Relaxed structures: Fm-3m LiF(100) on P-43m Cu3NbSe4(100)

8 cells of LiF(100) on 2 of Cu3NbSe4(100), with [010] along [011]; the film is strained by +0.2% and +0.2% in the plane and +0.1% along its normal. The learned potential PET-MAD placed the film on the substrate, for up to three pairs of terminations. DFT then relaxed up to 6 Å on each side of the interface, with the rest of the substrate held and the rest of the film rigid, and the same atoms of each slab alone.

The interface (24 Cu, 72 F, 72 Li, 8 Nb and 32 Se atoms), relaxed in r2SCAN+rVV10:
208
Lattice="5.6223 5.6223 0 -5.6223 5.6223 0 0 0 53.76" pbc="T T F"
Cu 2.804 2.813 6.988
Se 1.373 1.376 8.124
Se -1.383 4.239 8.103
Se 1.382 7.003 8.1
Se -1.377 9.865 8.122
Nb 2.81 8.432 9.434
Cu -0.012 2.856 9.525
Cu -2.77 5.608 9.523
Cu 2.76 5.633 9.525
Cu 0.01 8.381 9.524
Nb 2.809 2.81 9.573
Se 4.21 7.029 10.895
Se 1.406 9.831 10.895
Se 1.393 4.223 10.96
Se -1.401 7.014 10.958
Cu -2.811 2.811 12.317
Cu 2.811 2.811 12.317
Se 1.397 1.397 13.714
Se -1.397 4.226 13.714
Se 4.226 4.226 13.714
Se 1.397 7.019 13.714
Nb -2.811 2.811 15.128
Cu 0 2.811 15.128
Nb 2.811 2.811 15.128
Cu -2.811 5.622 15.128
Cu 2.811 5.622 15.128
Cu 0 8.433 15.128
Se -1.397 1.397 16.542
Se -4.226 4.226 16.542
Se 1.397 4.226 16.542
Se -1.397 7.019 16.542
Cu -2.811 2.811 17.939
Cu 2.811 2.811 17.939
Se 1.397 1.397 19.336
Se -1.397 4.226 19.336
Se 4.226 4.226 19.336
Se 1.397 7.019 19.336
Nb -2.811 2.811 20.75
Cu 0 2.811 20.75
Nb 2.811 2.811 20.75
Cu -2.811 5.622 20.75
Cu 2.811 5.622 20.75
Cu 0 8.433 20.75
Se -1.397 1.397 22.165
Se -4.226 4.226 22.165
Se 1.397 4.226 22.165
Se -1.397 7.019 22.165
Cu -2.802 2.82 23.523
Cu 2.822 2.822 23.586
Se -1.377 4.246 24.889
Se 1.4 7.024 24.899
Se 1.423 1.423 24.986
Se 4.227 4.229 24.98
Nb -2.797 2.826 26.283
Cu 0.023 2.889 26.339
Cu -2.732 5.647 26.339
Cu 2.767 5.629 26.34
Cu 0.006 8.392 26.342
Nb 2.826 2.827 26.447
Se -1.366 1.403 27.716
Se -4.219 4.259 27.716
Se 1.391 4.265 27.778
Se -1.359 7.016 27.778
Cu -2.764 2.86 28.88
F -2.727 2.899 30.811
Li 1.501 4.289 30.806
Li -1.338 7.126 30.804
F 0.083 0.086 30.86
Li -1.255 1.425 30.907
Li 1.504 1.508 30.852
F 0.057 2.897 30.853
F 2.895 2.899 30.868
Li 4.284 4.287 30.858
Li -4.2 4.37 30.907
Li -1.251 4.375 30.939
F -2.729 5.683 30.854
F 0.082 5.708 30.881
F 2.892 5.734 30.853
Li 1.41 7.037 30.949
F 0.109 8.518 30.854
F 1.486 1.49 32.846
Li 0.096 2.9 32.834
Li 2.894 2.898 32.825
F 1.487 4.307 32.848
F 4.305 4.309 32.846
Li -2.727 5.722 32.834
Li 2.893 5.697 32.834
F -1.32 7.113 32.848
Li 0.071 8.52 32.836
Li 0.084 0.089 32.854
F -1.328 1.5 32.852
Li -2.727 2.9 32.898
F -4.126 4.298 32.852
F -1.329 4.296 32.858
Li 0.081 5.709 32.86
F 1.497 7.123 32.86
F 0.085 0.09 34.837
Li -1.319 1.492 34.842
Li 1.492 1.498 34.835
F -2.726 2.901 34.846
F 0.085 2.9 34.837
F 2.896 2.901 34.835
Li -4.135 4.309 34.842
Li -1.318 4.309 34.845
Li 1.494 4.302 34.834
Li 4.298 4.304 34.835
F -2.727 5.711 34.837
F 0.085 5.711 34.839
F 2.897 5.712 34.837
Li -1.325 7.12 34.834
Li 1.486 7.114 34.845
F 0.085 8.523 34.837
Li 0.086 0.091 36.826
F -1.32 1.496 36.826
F 1.491 1.496 36.826
Li -2.725 2.902 36.826
Li 0.086 2.902 36.826
Li 2.897 2.902 36.826
F -4.131 4.307 36.826
F -1.32 4.307 36.826
F 1.491 4.307 36.826
F 4.303 4.307 36.826
Li -2.725 5.713 36.826
Li 0.086 5.713 36.826
Li 2.897 5.713 36.826
F -1.32 7.118 36.826
F 1.491 7.118 36.826
Li 0.086 8.524 36.826
F 0.086 0.091 38.81
Li -1.32 1.496 38.81
Li 1.491 1.496 38.81
F -2.725 2.902 38.81
F 0.086 2.902 38.81
F 2.897 2.902 38.81
Li -4.131 4.307 38.81
Li -1.32 4.307 38.81
Li 1.491 4.307 38.81
Li 4.303 4.307 38.81
F -2.725 5.713 38.81
F 0.086 5.713 38.81
F 2.897 5.713 38.81
Li -1.32 7.118 38.81
Li 1.491 7.118 38.81
F 0.086 8.524 38.81
Li 0.086 0.091 40.795
F -1.32 1.496 40.795
F 1.491 1.496 40.795
Li -2.725 2.902 40.795
Li 0.086 2.902 40.795
Li 2.897 2.902 40.795
F -4.131 4.307 40.795
F -1.32 4.307 40.795
F 1.491 4.307 40.795
F 4.303 4.307 40.795
Li -2.725 5.713 40.795
Li 0.086 5.713 40.795
Li 2.897 5.713 40.795
F -1.32 7.118 40.795
F 1.491 7.118 40.795
Li 0.086 8.524 40.795
F 0.086 0.091 42.78
Li -1.32 1.496 42.78
Li 1.491 1.496 42.78
F -2.725 2.902 42.78
F 0.086 2.902 42.78
F 2.897 2.902 42.78
Li -4.131 4.307 42.78
Li -1.32 4.307 42.78
Li 1.491 4.307 42.78
Li 4.303 4.307 42.78
F -2.725 5.713 42.78
F 0.086 5.713 42.78
F 2.897 5.713 42.78
Li -1.32 7.118 42.78
Li 1.491 7.118 42.78
F 0.086 8.524 42.78
Li 0.09 0.092 44.777
F -1.317 1.496 44.766
F 1.494 1.496 44.766
Li -2.721 2.903 44.777
Li 0.09 2.903 44.777
Li 2.901 2.903 44.777
F -4.128 4.307 44.766
F -1.317 4.307 44.766
F 1.494 4.307 44.766
F 4.305 4.307 44.766
Li -2.721 5.715 44.777
Li 0.09 5.715 44.777
Li 2.901 5.715 44.777
F -1.317 7.118 44.766
F 1.494 7.118 44.766
Li 0.09 8.526 44.777
Li -1.318 1.494 46.708
Li 1.493 1.494 46.708
Li -4.13 4.305 46.708
Li -1.318 4.305 46.708
Li 1.493 4.305 46.708
Li 4.304 4.305 46.708
Li -1.318 7.116 46.708
Li 1.493 7.116 46.708
F 0.09 0.09 46.79
F -2.721 2.901 46.79
F 0.09 2.901 46.79
F 2.902 2.901 46.79
F -2.721 5.712 46.79
F 0.09 5.712 46.79
F 2.902 5.712 46.79
F 0.09 8.524 46.79

The strained slab of Fm-3m LiF(100) alone (72 F and 72 Li atoms), relaxed in r2SCAN+rVV10:
144
Lattice="5.6223 5.6223 0 -5.6223 5.6223 0 0 0 30.24" pbc="T T F"
F 0.094 0.098 7.155
Li -1.311 1.501 7.214
Li 1.499 1.503 7.215
F -2.717 2.909 7.155
F 0.095 2.909 7.155
F 2.906 2.909 7.156
Li -4.125 4.314 7.214
Li -1.313 4.314 7.214
Li 1.499 4.313 7.215
Li 4.309 4.312 7.215
F -2.717 5.721 7.155
F 0.094 5.721 7.155
F 2.905 5.72 7.155
Li -1.312 7.126 7.216
Li 1.498 7.124 7.214
F 0.094 8.532 7.155
Li 0.092 0.098 9.155
F -1.311 1.504 9.165
F 1.5 1.504 9.165
Li -2.719 2.909 9.15
Li 0.092 2.909 9.152
Li 2.903 2.909 9.154
F -4.123 4.315 9.165
F -1.312 4.315 9.165
F 1.5 4.315 9.165
F 4.311 4.315 9.165
Li -2.719 5.72 9.153
Li 0.092 5.72 9.154
Li 2.904 5.721 9.153
F -1.312 7.126 9.165
F 1.5 7.126 9.165
Li 0.092 8.532 9.154
F 0.093 0.099 11.15
Li -1.314 4.315 11.15
F 0.093 5.721 11.15
Li 1.498 7.126 11.149
Li -1.314 1.505 11.15
Li 1.497 1.504 11.15
F -2.718 2.91 11.15
F 0.093 2.91 11.15
F 2.904 2.91 11.151
Li -4.125 4.315 11.151
Li 1.497 4.315 11.151
Li 4.308 4.315 11.151
F -2.718 5.721 11.15
F 2.904 5.721 11.15
Li -1.314 7.126 11.151
F 0.093 8.533 11.15
Li 0.092 0.1 13.138
F -1.314 1.505 13.138
F 1.498 1.505 13.138
Li -2.719 2.911 13.138
Li 0.092 2.911 13.138
Li 2.903 2.911 13.138
F -4.125 4.316 13.138
F -1.314 4.316 13.138
F 1.498 4.316 13.138
F 4.309 4.316 13.138
Li -2.719 5.722 13.138
Li 0.092 5.722 13.138
Li 2.903 5.722 13.138
F -1.314 7.128 13.138
F 1.498 7.128 13.138
Li 0.092 8.533 13.138
F 0.092 0.1 15.123
Li -1.314 1.505 15.123
Li 1.498 1.505 15.123
F -2.719 2.911 15.123
F 0.092 2.911 15.123
F 2.903 2.911 15.123
Li -4.125 4.316 15.123
Li -1.314 4.316 15.123
Li 1.498 4.316 15.123
Li 4.309 4.316 15.123
F -2.719 5.722 15.123
F 0.092 5.722 15.123
F 2.903 5.722 15.123
Li -1.314 7.128 15.123
Li 1.498 7.128 15.123
F 0.092 8.533 15.123
Li 0.092 0.1 17.108
F -1.314 1.505 17.108
F 1.498 1.505 17.108
Li -2.719 2.911 17.108
Li 0.092 2.911 17.108
Li 2.903 2.911 17.108
F -4.125 4.316 17.108
F -1.314 4.316 17.108
F 1.498 4.316 17.108
F 4.309 4.316 17.108
Li -2.719 5.722 17.108
Li 0.092 5.722 17.108
Li 2.903 5.722 17.108
F -1.314 7.128 17.108
F 1.498 7.128 17.108
Li 0.092 8.533 17.108
F 0.092 0.1 19.092
Li -1.314 1.505 19.092
Li 1.498 1.505 19.092
F -2.719 2.911 19.092
F 0.092 2.911 19.092
F 2.903 2.911 19.092
Li -4.125 4.316 19.092
Li -1.314 4.316 19.092
Li 1.498 4.316 19.092
Li 4.309 4.316 19.092
F -2.719 5.722 19.092
F 0.092 5.722 19.092
F 2.903 5.722 19.092
Li -1.314 7.128 19.092
Li 1.498 7.128 19.092
F 0.092 8.533 19.092
Li 0.096 0.101 21.09
F -1.311 1.505 21.079
F 1.5 1.505 21.079
Li -2.715 2.913 21.09
Li 0.096 2.913 21.09
Li 2.907 2.913 21.09
F -4.122 4.316 21.079
F -1.311 4.316 21.079
F 1.5 4.316 21.079
F 4.311 4.316 21.079
Li -2.715 5.724 21.09
Li 0.096 5.724 21.09
Li 2.907 5.724 21.09
F -1.311 7.127 21.079
F 1.5 7.127 21.079
Li 0.096 8.535 21.09
Li -1.312 1.503 23.02
Li 1.499 1.503 23.02
Li -4.123 4.314 23.02
Li -1.312 4.314 23.02
Li 1.499 4.314 23.02
Li 4.31 4.314 23.02
Li -1.312 7.126 23.02
Li 1.499 7.126 23.02
F 0.097 0.099 23.102
F -2.714 2.91 23.102
F 0.097 2.91 23.102
F 2.908 2.91 23.102
F -2.714 5.722 23.102
F 0.097 5.722 23.102
F 2.908 5.722 23.102
F 0.097 8.533 23.102
